Relaxed structures from a DFT study of interstitial H near the interface of Al2O3 on Si(001)

They can include metastable forms and reference structures, such as a clean host or a free molecule. Learned potentials proposed many of the starting structures, and made any amorphous part.

A periodic cell (Al54H5O93Si104, charge -1), relaxed in r2SCAN:
256
Lattice="10.8885 0 0 0 10.8885 0 0.0498 0.3116 31.9149" pbc="T T T"
O 9.783 1.677 0.016
O 1.475 4.223 0.032
O 4.052 7.061 0.12
Si 7.844 8.629 0.321
Si 0.256 5.272 0.534
Si 6.097 10.321 0.456
Si 8.383 2.55 0.582
Si 5.155 5.915 0.557
Si 10.694 0.39 0.724
Si 2.582 3.168 0.713
Si 3.071 8.231 0.731
Si 6.867 1.276 1.831
Si 1.393 6.947 1.816
Si 6.864 7.037 1.793
Si 9.407 9.621 1.821
Si 9.573 4.156 1.888
Si 1.444 1.523 1.97
Si 4.128 4.327 1.991
Si 4.359 9.669 1.986
Si 5.536 2.809 3.144
Si 8.197 5.6 3.142
Si 0.012 8.316 3.143
Si 2.866 0.126 3.227
Si 8.226 0.099 3.332
Si 0.017 2.837 3.328
Si 2.72 5.642 3.317
Si 5.563 8.24 3.358
Si 6.865 4.209 4.529
Si 1.413 9.656 4.532
Si 4.169 1.518 4.595
Si 1.391 4.232 4.647
Si 9.565 6.944 4.55
Si 9.562 1.479 4.677
Si 4.115 6.953 4.672
Si 6.888 9.624 4.697
Si 5.497 5.546 5.942
Si 0.077 0.11 5.956
Si 5.5 0.139 5.986
Si 2.781 2.856 5.964
Si 8.198 2.881 5.972
Si 0.024 5.602 5.969
Si 2.743 8.324 5.973
Si 8.252 8.267 6.008
Si 1.418 1.482 7.328
Si 6.856 1.507 7.349
Si 4.14 4.213 7.322
Si 9.562 4.233 7.338
Si 6.852 6.906 7.333
Si 1.4 6.954 7.34
Si 4.113 9.668 7.338
Si 9.613 9.653 7.338
Si 2.76 0.126 8.71
Si 8.241 0.131 8.687
Si 0.037 2.847 8.682
Si 5.483 2.867 8.698
Si 2.781 5.578 8.678
Si 8.211 5.575 8.716
Si 0.058 8.311 8.715
Si 5.486 8.29 8.682
Si 4.125 1.496 10.04
Si 1.407 4.216 10.029
Si 6.869 9.653 10.036
Si 9.576 1.491 10.087
Si 6.852 4.212 10.071
Si 4.139 6.925 10.068
Si 9.569 6.967 10.056
Si 1.4 9.66 10.097
Si 5.525 0.16 11.369
Si 2.747 2.834 11.389
Si 8.181 2.839 11.445
Si 0.047 5.597 11.374
Si 5.537 5.594 11.445
Si 2.766 8.277 11.426
Si 8.211 8.306 11.441
Si 0.032 0.124 11.479
Si 4.162 4.161 12.702
Si 9.543 4.274 12.716
Si 4.186 9.671 12.682
Si 1.405 1.504 12.815
Si 6.832 1.465 12.845
Si 1.383 6.916 12.789
Si 6.904 6.949 12.861
Si 9.521 9.665 12.859
Si 2.822 5.502 14.019
Si 10.842 2.924 14.069
Si 5.528 8.404 14.114
Si 2.855 10.975 14.07
Si 5.449 2.843 14.177
Si 8.273 5.554 14.238
Si 10.877 8.259 14.176
Si 8.15 11.018 14.29
Si 4.148 6.956 15.274
Si 1.441 4.175 15.377
Si 1.435 9.658 15.38
Si 9.496 1.642 15.538
Si 6.826 4.176 15.55
Si 4.097 1.455 15.574
Si 9.594 6.926 15.698
Si 6.763 9.664 15.735
Si 0.459 0.589 16.428
Si 2.156 2.269 16.587
Si 2.67 8.121 16.63
Si 5.684 5.884 16.659
Si 0.515 5.789 16.769
Si 7.968 8.08 17.046
Si 5.584 0.412 17.113
Si 7.949 2.71 17.062
O 1.57 7 17.18
O 6.847 6.883 17.31
O 6.957 1.365 17.532
H 4.889 5.34 17.777
O 3.59 8.704 17.812
H 0.149 0.3 17.858
O 0.424 5.022 18.216
O 2.191 2.341 18.253
O 8.512 8.73 18.418
O 8.283 3.332 18.493
O 5.18 0.359 18.753
Al 1.605 0.837 19.298
Al 1.052 3.613 19.262
O 1.497 10.011 19.297
Al 7.013 0.867 19.43
Al 3.733 8.25 19.47
O 8.775 0.591 19.622
O 2.494 4.656 19.609
O 5.435 7.603 19.611
O 0.333 2.036 19.693
O 5.413 4.686 19.84
Al 1.157 6.035 19.763
O 7.92 5.599 19.879
Al 6.257 6.142 20.048
O 2.248 7.457 20.017
Al 8.641 9.615 19.954
O 10.69 7.194 20.109
Al 7.631 3.76 20.166
O 6.576 2.28 20.332
O 6.901 10.141 20.332
Al 0.857 8.767 20.375
Al 4.426 11.076 20.441
O 2.881 1.032 20.529
Al 9.826 1.582 20.646
Al 3.9 4.412 20.59
O 0.263 4.669 20.584
Al 9.124 6.612 20.727
O 4.279 9.378 20.723
O 10.169 9.612 20.822
Al 6.024 8.688 20.997
O 8.082 8.089 21.111
O 9.068 3.114 21.179
O 4.129 3.016 21.638
O 6.103 6.609 21.799
O 5.23 0.711 21.94
O 3.408 5.483 22.016
O 10.617 0.914 22.057
Al 2.796 1.902 22.073
Al 5.846 2.483 22.085
O 6.927 4.042 22.068
O 1.378 9.196 22.131
Al 10.448 4.412 22.164
O 9.087 5.667 22.253
O 1.511 3.116 22.372
Al 10.636 10.016 22.537
Al 4.653 6.449 22.773
O 6.219 9.122 22.762
O 7.368 1.653 22.919
Al 8.207 8.427 22.917
Al 6.671 10.915 22.93
Al 8.326 3.102 22.99
Al 2.176 4.632 22.993
O 0.723 5.593 23.073
Al 7.223 5.556 23.122
O 9.997 8.281 23.2
O 3.981 7.945 23.281
O 8.362 10.205 23.255
O 2.171 0.894 23.354
Al 2.428 8.756 23.431
Al 0.419 1.781 23.54
O 10.07 3.148 23.465
O 5.291 2.71 23.976
O 5.486 5.544 24
Al 10.904 6.971 23.977
O 7.651 7.13 23.981
O 7.949 4.325 24.325
Al 4.981 9.165 24.299
O 10.748 10.806 24.258
O 2.995 4.091 24.428
O 5.745 10.814 24.523
O 1.465 7.83 24.597
Al 4.749 4.181 24.729
O 3.215 9.764 24.716
Al 9.127 10.491 24.855
Al 2.155 0.433 25.113
Al 5.077 1.409 25.111
O 1.042 2.042 25.315
O 10.24 6.133 25.377
Al 8.863 5.032 25.62
O 3.45 1.564 25.73
Al 7.389 7.658 25.678
O 5.696 8.261 25.662
O 8.517 9.057 25.705
Al 2.305 3.159 25.882
O 8.575 0.652 26.169
Al 1.987 8.408 26.235
O 1.441 10.195 26.449
O 4.472 4.323 26.503
O 1.838 4.915 26.515
O 7.704 6.064 26.46
O 5.881 2.032 26.566
O 9.863 4.188 26.832
O 3.458 7.41 26.78
Al 0.273 5.713 26.939
Al 3.364 5.676 27.092
Al 7.355 1.364 27.171
O 0.787 7.492 27.201
Al 5.171 8.076 27.437
Al 8.21 9.719 27.386
Al 4.717 2.845 27.696
O 7.251 8.245 27.68
O 2.707 2.891 27.766
Al 0.411 10.823 27.771
Al 9.678 2.936 28.018
O 9.925 9.69 27.95
O 7.963 2.607 28.212
Al 7.61 6.551 28.196
O 7.009 10.855 28.156
O 10.631 1.486 28.349
O 5.647 6.512 28.282
O 4.667 9.396 28.386
O 9.445 6.832 28.517
Al 10.625 8.102 28.502
O 0.528 5.184 28.692
O 4.416 1.328 28.758
O 3.308 5.254 28.876
O 1.803 10.905 28.948
Al 2.689 1.515 28.965
O 5.596 3.752 28.974
Al 1.905 4.16 28.972
Al 5.438 10.725 29.128
O 7.963 5.186 29.308
Al 4.998 5.377 29.449
Al 7.276 3.605 29.562
Al 9.816 5.368 29.636
O 9.918 3.478 29.699
O 1.645 2.644 29.941
O 0.572 8.567 29.878
H 8.498 0.593 30.081
Al 10.839 2.031 30.232
Al 1.408 9.915 30.404
H 8.751 10.847 30.381
O 5.686 10.925 30.835
O 0.412 0.398 31.066
O 5.541 5.522 31.055
O 7.564 3.131 31.174
O 10.327 5.982 31.164
H 3.451 2.862 31.545
O 2.645 9.573 31.5

A periodic cell (Al54H5O93Si104, charge -1), relaxed in r2SCAN:
256
Lattice="10.8885 0 0 0 10.8885 0 0.0498 0.3116 31.9149" pbc="T T T"
O 1.419 4.196 0.086
O 3.981 7.067 0.132
Si 10.265 0.322 0.479
Si 8.416 2.657 0.519
Si 6.029 10.391 0.51
Si 0.228 5.276 0.557
Si 5.048 5.885 0.558
Si 3.009 8.25 0.742
Si 7.73 8.686 0.718
Si 2.471 3.076 0.758
Si 6.934 1.318 1.795
Si 1.38 6.926 1.849
Si 1.228 1.392 1.857
Si 9.538 4.197 1.925
Si 6.744 6.923 1.881
Si 4.066 4.257 1.974
Si 9.54 9.536 1.958
Si 4.291 9.681 2.006
Si 5.522 2.781 3.131
Si 2.754 0.144 3.189
Si 8.16 5.573 3.215
Si 8.226 0.07 3.322
Si 10.876 2.8 3.296
Si 2.706 5.599 3.322
Si 0.035 8.21 3.276
Si 5.497 8.25 3.387
Si 4.119 1.488 4.563
Si 1.352 4.191 4.635
Si 6.827 4.164 4.561
Si 9.532 6.89 4.633
Si 1.416 9.634 4.574
Si 9.546 1.462 4.675
Si 4.083 6.92 4.688
Si 6.866 9.617 4.699
Si 0.055 0.093 5.965
Si 5.459 0.123 5.976
Si 2.758 2.836 5.955
Si 8.172 2.838 5.986
Si 5.473 5.524 5.96
Si 10.892 5.539 6.003
Si 2.733 8.296 6.004
Si 8.222 8.261 6.031
Si 1.402 1.463 7.331
Si 4.108 4.19 7.328
Si 6.829 6.888 7.346
Si 6.819 1.478 7.355
Si 9.539 4.183 7.361
Si 1.375 6.923 7.352
Si 4.103 9.645 7.353
Si 9.591 9.643 7.352
Si 2.743 0.106 8.713
Si 8.214 0.115 8.697
Si 0.023 2.814 8.7
Si 5.459 2.851 8.701
Si 2.76 5.556 8.69
Si 8.195 5.552 8.72
Si 0.038 8.292 8.719
Si 5.471 8.271 8.699
Si 4.106 1.479 10.043
Si 1.386 4.197 10.039
Si 6.853 9.634 10.049
Si 9.556 1.468 10.099
Si 6.832 4.195 10.074
Si 4.12 6.906 10.075
Si 9.551 6.949 10.059
Si 1.381 9.643 10.099
Si 5.51 0.149 11.373
Si 2.732 2.819 11.393
Si 8.166 2.827 11.448
Si 0.032 5.585 11.379
Si 5.524 5.581 11.449
Si 2.749 8.264 11.429
Si 8.2 8.291 11.448
Si 10.905 10.993 11.486
Si 4.148 4.148 12.7
Si 9.527 4.264 12.718
Si 4.17 9.659 12.682
Si 1.391 1.492 12.817
Si 6.82 1.454 12.846
Si 1.368 6.906 12.792
Si 6.891 6.939 12.863
Si 9.508 9.651 12.865
Si 2.814 5.495 14.015
Si 10.833 2.918 14.066
Si 5.518 8.4 14.112
Si 2.842 10.965 14.07
Si 5.438 2.836 14.172
Si 8.263 5.549 14.238
Si 10.867 8.251 14.181
Si 8.142 11.011 14.291
Si 4.137 6.952 15.268
Si 1.432 4.173 15.373
Si 1.421 9.656 15.383
Si 9.49 1.639 15.535
Si 6.811 4.176 15.541
Si 4.091 1.448 15.566
Si 9.585 6.92 15.701
Si 6.754 9.661 15.733
Si 0.452 0.591 16.434
Si 2.156 2.27 16.579
Si 2.664 8.123 16.624
Si 5.673 5.884 16.653
Si 0.512 5.791 16.766
Si 7.946 2.721 17.046
Si 7.96 8.079 17.044
Si 5.584 0.417 17.107
O 1.569 7.001 17.186
O 6.84 6.877 17.314
O 6.958 1.375 17.521
H 4.87 5.343 17.766
O 3.599 8.716 17.79
H 0.141 0.308 17.864
O 2.216 2.354 18.243
O 0.429 5.025 18.213
O 8.511 8.741 18.409
O 8.277 3.356 18.471
O 5.185 0.375 18.746
Al 1.629 0.86 19.292
Al 1.088 3.633 19.251
O 1.536 10.034 19.278
Al 7.026 0.895 19.415
Al 3.75 8.285 19.453
O 8.79 0.622 19.602
O 2.533 4.684 19.571
O 5.455 7.645 19.58
O 0.354 2.062 19.677
Al 1.187 6.059 19.739
O 5.456 4.715 19.822
O 7.946 5.638 19.852
Al 8.659 9.647 19.935
Al 6.284 6.186 20.006
O 2.273 7.483 20.004
Al 7.632 3.798 20.142
O 10.715 7.218 20.083
O 6.589 2.308 20.318
O 6.917 10.174 20.321
Al 4.445 0.211 20.434
Al 0.882 8.793 20.353
O 2.904 1.06 20.52
Al 9.84 1.621 20.623
Al 3.934 4.444 20.563
O 0.323 4.691 20.584
Al 9.144 6.654 20.698
O 4.297 9.402 20.718
O 10.196 9.647 20.791
Al 6.044 8.712 20.985
O 9.082 3.155 21.149
O 8.108 8.129 21.091
O 4.158 3.053 21.62
O 6.123 6.661 21.762
O 5.244 0.746 21.932
O 10.635 0.952 22.034
O 6.948 4.082 22.047
O 3.434 5.517 21.986
Al 2.839 1.926 22.065
Al 5.871 2.518 22.069
Al 10.467 4.463 22.147
O 1.404 9.233 22.103
O 9.11 5.711 22.224
O 1.554 3.135 22.375
Al 10.666 10.058 22.509
Al 4.675 6.49 22.739
O 6.247 9.159 22.746
O 7.393 1.691 22.898
Al 8.237 8.469 22.894
Al 6.696 10.951 22.912
Al 8.35 3.143 22.963
Al 2.204 4.667 22.969
O 0.751 5.63 23.055
Al 7.25 5.599 23.096
O 10.027 8.326 23.167
O 8.387 10.244 23.24
O 2.2 0.904 23.328
O 4.009 7.986 23.257
O 10.095 3.19 23.432
Al 2.459 8.803 23.403
Al 0.453 1.827 23.507
Al 0.052 7.024 23.946
O 5.324 2.751 23.962
O 5.517 5.589 23.964
O 7.683 7.17 23.955
O 10.778 10.846 24.236
O 7.982 4.374 24.3
Al 5.01 9.201 24.279
O 3.03 4.149 24.413
O 5.768 10.852 24.503
O 1.498 7.878 24.567
Al 4.787 4.229 24.704
O 3.239 9.788 24.715
Al 9.163 10.519 24.835
Al 2.177 0.475 25.091
Al 5.107 1.447 25.094
O 1.073 2.093 25.277
O 10.274 6.2 25.346
Al 8.899 5.097 25.586
O 5.739 8.307 25.636
O 3.476 1.604 25.688
Al 7.431 7.709 25.651
O 8.582 9.079 25.686
Al 2.347 3.193 25.852
O 8.569 0.648 26.163
Al 2.035 8.477 26.196
O 7.742 6.122 26.439
O 1.477 10.259 26.439
O 4.529 4.379 26.474
O 1.882 4.949 26.524
O 5.898 2.048 26.563
O 3.501 7.468 26.747
O 9.917 4.26 26.782
Al 0.314 5.779 26.904
Al 3.422 5.734 27.054
Al 7.382 1.407 27.176
O 0.828 7.556 27.157
Al 5.212 8.142 27.411
Al 8.26 9.792 27.359
O 2.776 2.926 27.727
Al 4.758 2.899 27.687
O 7.285 8.321 27.658
Al 0.458 10.9 27.765
O 9.971 9.763 27.933
Al 9.719 3.005 27.956
O 7.999 2.698 28.142
Al 7.644 6.624 28.168
O 7.086 10.923 28.213
O 10.682 1.577 28.285
O 5.684 6.584 28.264
O 4.715 9.476 28.343
O 9.471 6.917 28.503
Al 10.672 8.169 28.459
O 0.564 5.283 28.668
O 4.468 1.392 28.789
O 3.354 5.312 28.83
O 5.645 3.82 28.939
Al 1.941 4.235 28.874
Al 2.734 1.579 28.965
O 1.845 10.971 28.952
Al 5.486 10.779 29.131
O 7.983 5.278 29.296
Al 5.035 5.435 29.42
Al 7.332 3.678 29.513
O 9.931 3.577 29.618
Al 9.85 5.45 29.61
O 1.68 2.745 29.883
O 0.598 8.612 29.854
Al 10.882 2.174 30.217
Al 1.373 9.992 30.403
O 5.729 10.872 30.849
O 0.287 0.458 30.934
O 5.516 5.574 31.045
O 7.555 3.205 31.135
O 10.323 6.012 31.174
H 8.199 8.609 31.248
O 2.572 9.618 31.538
H 3.369 2.79 31.595
H 8.894 0.339 31.83
O 9.96 2.298 31.874

A periodic cell (Al54H5O93Si104, charge +1), relaxed in r2SCAN:
256
Lattice="10.8885 0 0 0 10.8885 0 0.0498 0.3116 31.9149" pbc="T T T"
O 1.415 4.236 0.056
O 4.008 7.085 0.102
Si 8.359 2.589 0.532
Si 0.208 5.295 0.526
Si 5.021 5.866 0.504
Si 7.844 9.033 0.52
Si 5.93 10.476 0.495
Si 10.717 0.489 0.665
Si 2.535 3.181 0.68
Si 3.01 8.248 0.702
H 7.753 7.49 0.996
Si 6.863 1.355 1.842
Si 1.363 6.955 1.801
Si 9.55 4.157 1.879
Si 9.552 9.763 1.919
Si 1.433 1.561 1.972
Si 4.065 4.316 1.998
Si 6.659 6.783 1.973
Si 4.28 9.666 1.997
Si 2.831 0.155 3.244
Si 5.499 2.832 3.161
Si 8.214 5.531 3.233
Si 0.035 8.301 3.183
Si 10.891 2.864 3.331
Si 2.691 5.666 3.314
Si 8.202 0.164 3.361
Si 5.542 8.313 3.389
Si 4.145 1.533 4.612
Si 6.83 4.182 4.589
Si 9.549 6.964 4.584
Si 1.41 9.671 4.562
Si 9.568 1.513 4.7
Si 1.376 4.253 4.655
Si 4.107 6.952 4.673
Si 6.9 9.658 4.727
Si 0.067 0.124 5.975
Si 5.484 0.159 6.002
Si 2.762 2.876 5.977
Si 8.191 2.879 6.013
Si 0.016 5.613 5.988
Si 5.481 5.559 5.968
Si 2.75 8.336 5.986
Si 8.241 8.283 6.037
Si 1.407 1.499 7.343
Si 4.122 4.224 7.34
Si 1.398 6.965 7.349
Si 6.844 1.511 7.376
Si 9.554 4.248 7.358
Si 6.839 6.919 7.352
Si 4.108 9.682 7.354
Si 9.607 9.668 7.357
Si 2.75 0.14 8.719
Si 8.232 0.139 8.707
Si 0.029 2.859 8.698
Si 5.472 2.882 8.711
Si 2.77 5.589 8.694
Si 8.202 5.588 8.73
Si 0.057 8.323 8.722
Si 5.476 8.303 8.699
Si 4.116 1.508 10.048
Si 1.397 4.227 10.042
Si 9.567 1.503 10.1
Si 6.843 4.224 10.081
Si 4.129 6.936 10.079
Si 9.565 6.98 10.062
Si 1.393 9.673 10.105
Si 6.861 9.661 10.051
Si 5.517 0.173 11.374
Si 2.738 2.844 11.395
Si 0.038 5.609 11.381
Si 2.756 8.288 11.432
Si 8.207 8.315 11.449
Si 0.025 0.135 11.485
Si 8.172 2.851 11.452
Si 5.53 5.606 11.452
Si 4.155 4.171 12.702
Si 9.534 4.286 12.719
Si 4.178 9.681 12.682
Si 1.399 1.514 12.818
Si 6.825 1.476 12.848
Si 1.374 6.928 12.793
Si 6.899 6.959 12.864
Si 9.515 9.676 12.863
Si 2.815 5.512 14.016
Si 10.837 2.935 14.067
Si 5.523 8.416 14.11
Si 2.847 10.984 14.069
Si 5.441 2.854 14.174
Si 8.266 5.565 14.239
Si 10.869 8.268 14.178
Si 8.144 0.139 14.288
Si 4.14 6.968 15.265
Si 1.436 4.185 15.373
Si 1.425 9.669 15.378
Si 9.491 1.653 15.53
Si 6.816 4.189 15.542
Si 4.093 1.463 15.565
Si 9.589 6.934 15.697
Si 6.758 9.673 15.727
Si 0.45 0.6 16.426
Si 2.153 2.276 16.577
Si 2.663 8.134 16.623
Si 5.673 5.896 16.651
Si 0.511 5.798 16.768
Si 7.945 2.724 17.047
Si 7.962 8.089 17.038
Si 5.584 0.423 17.101
O 1.566 7.011 17.17
O 6.841 6.891 17.299
O 6.957 1.377 17.511
H 4.872 5.354 17.765
O 3.597 8.72 17.791
H 0.136 0.311 17.853
O 2.201 2.348 18.238
O 0.424 5.027 18.21
O 8.508 8.747 18.403
O 8.278 3.349 18.474
O 5.188 0.366 18.736
Al 1.075 3.621 19.249
Al 1.616 0.846 19.287
O 1.509 10.021 19.269
Al 7.022 0.885 19.411
Al 3.741 8.268 19.45
O 8.784 0.612 19.597
O 2.52 4.671 19.57
O 5.445 7.625 19.58
O 0.348 2.049 19.682
Al 1.177 6.045 19.747
O 5.443 4.694 19.818
O 7.932 5.621 19.849
Al 8.65 9.641 19.934
Al 6.27 6.165 20.009
O 2.261 7.471 19.999
Al 7.621 3.785 20.142
O 10.702 7.202 20.085
O 6.582 2.292 20.317
Al 0.867 8.777 20.346
O 6.909 10.17 20.328
Al 4.44 11.084 20.423
O 2.896 1.04 20.509
Al 9.831 1.606 20.623
Al 3.92 4.425 20.558
O 0.312 4.671 20.585
Al 9.128 6.641 20.692
O 4.29 9.389 20.71
O 10.182 9.63 20.797
Al 6.035 8.701 20.974
O 8.088 8.115 21.082
O 9.072 3.141 21.155
O 4.143 3.035 21.616
O 6.113 6.63 21.765
O 5.224 0.731 21.932
O 10.611 0.933 22.042
O 6.934 4.06 22.049
O 3.417 5.493 21.99
Al 2.833 1.898 22.057
Al 5.855 2.5 22.06
Al 10.435 4.445 22.137
O 1.389 9.207 22.102
O 9.089 5.7 22.223
O 1.546 3.104 22.39
Al 10.658 10.035 22.508
Al 4.661 6.469 22.733
O 6.23 9.134 22.741
O 7.369 1.671 22.909
Al 8.217 8.449 22.882
Al 6.677 10.93 22.905
Al 8.332 3.119 22.965
Al 2.181 4.647 22.965
O 0.726 5.604 23.052
Al 7.232 5.58 23.084
O 10.006 8.307 23.172
O 2.184 0.877 23.322
O 3.993 7.963 23.257
O 8.361 10.22 23.255
O 10.077 3.178 23.438
Al 2.437 8.763 23.4
Al 0.44 1.82 23.492
Al 10.913 6.994 23.935
O 7.668 7.149 23.95
O 5.289 2.738 23.957
O 5.498 5.579 23.971
O 10.774 10.807 24.244
O 7.958 4.353 24.303
Al 4.992 9.174 24.27
O 2.993 4.16 24.439
O 5.742 10.824 24.499
O 1.475 7.835 24.568
Al 4.764 4.216 24.695
O 3.205 9.743 24.731
Al 9.156 10.475 24.833
Al 2.143 0.434 25.07
Al 5.08 1.422 25.071
O 1.041 2.057 25.285
O 10.265 6.168 25.354
Al 8.879 5.073 25.579
Al 7.412 7.682 25.631
O 5.726 8.293 25.645
O 3.449 1.568 25.673
O 8.575 9.039 25.705
Al 2.329 3.143 25.829
O 8.572 0.597 26.191
Al 2.021 8.452 26.18
O 7.734 6.109 26.443
O 1.445 10.228 26.433
O 4.522 4.356 26.476
O 5.88 2.011 26.55
O 1.855 4.892 26.609
O 3.485 7.443 26.745
O 9.879 4.241 26.806
Al 0.283 5.767 26.91
Al 3.419 5.713 27.041
Al 7.362 1.371 27.163
O 0.816 7.537 27.183
Al 5.201 8.121 27.411
Al 8.241 9.761 27.358
O 2.766 2.879 27.699
Al 4.743 2.869 27.66
O 7.253 8.306 27.691
Al 0.414 10.877 27.721
Al 9.674 2.99 27.974
O 9.949 9.738 27.968
O 7.967 2.655 28.157
Al 7.623 6.605 28.164
O 7.06 10.899 28.222
O 10.627 1.538 28.317
O 5.668 6.551 28.261
O 4.682 9.425 28.385
O 9.437 6.912 28.541
Al 10.657 8.146 28.483
O 0.507 5.254 28.687
O 4.443 1.361 28.773
Al 1.909 4.215 28.76
O 3.332 5.284 28.823
Al 2.714 1.554 28.927
O 5.616 3.774 28.945
O 1.799 10.956 28.926
Al 5.455 10.762 29.099
O 7.959 5.239 29.295
Al 5.01 5.393 29.388
Al 7.3 3.641 29.511
Al 9.812 5.424 29.609
O 9.894 3.523 29.672
O 1.657 2.731 29.847
O 0.556 8.591 29.909
Al 10.874 2.102 30.138
Al 1.405 9.958 30.361
O 5.683 10.922 30.836
O 0.41 0.464 31.025
O 5.505 5.536 31.025
H 8.275 8.94 31.049
O 7.523 3.163 31.145
O 10.256 6.019 31.181
H 3.407 2.876 31.52
O 2.615 9.632 31.505
O 9.783 2.007 31.884
